Relaxed surfaces of Nb5In4Ca (P4/mmm)

Miller indices refer to the conventional cell with roughly a = 4.7 Å, c = 19.1 Å. A slab's termination, or an adsorbate's site, needn't be the most stable one. Unless it was free, the lattice is the bulk crystal's, which may come from another functional.

A (001) slab (2 Ca, 8 In and 10 Nb atoms), relaxed in r2SCAN with the first 10 atoms held:
20
Lattice="4.7893 0 0 0 4.7893 0 0 0 31.607" pbc="T T F"
Nb 2.395 0 13.029
Nb 0 2.395 13.029
Nb 0 0 14.666
Nb 2.395 2.395 14.666
Nb 2.395 0 16.302
Nb 0 2.395 16.302
Nb 2.395 2.395 17.699
Nb 0 0 17.759
In 2.395 0 19.533
In 0 2.395 19.533
Ca 0 0 7.579
In 2.395 2.395 7.757
In 2.395 0 9.806
In 0 2.395 9.806
Nb 0 0 11.599
Nb 2.395 2.395 11.595
Ca 0 0 21.768
In 2.395 2.395 21.784
In 2.395 0 24.066
In 0 2.395 24.066

A (001) slab (2 Ca, 8 In and 10 Nb atoms), relaxed in r2SCAN with the first 10 atoms held:
20
Lattice="4.7893 0 0 0 4.7893 0 0 0 31.6466" pbc="T T F"
Nb 0 0 12.377
Nb 2.395 2.395 12.377
Nb 2.395 0 14.014
Nb 0 2.395 14.014
Nb 2.395 2.395 15.411
Nb 0 0 15.471
In 2.395 0 17.244
In 0 2.395 17.244
Ca 0 0 19.533
In 2.395 2.395 19.481
In 2.395 0 7.571
In 0 2.395 7.571
Nb 0 0 9.274
Nb 2.395 2.395 9.28
Nb 2.395 0 10.757
Nb 0 2.395 10.757
In 2.395 0 21.918
In 0 2.395 21.918
In 2.395 2.395 24.046
Ca 0 0 24.223
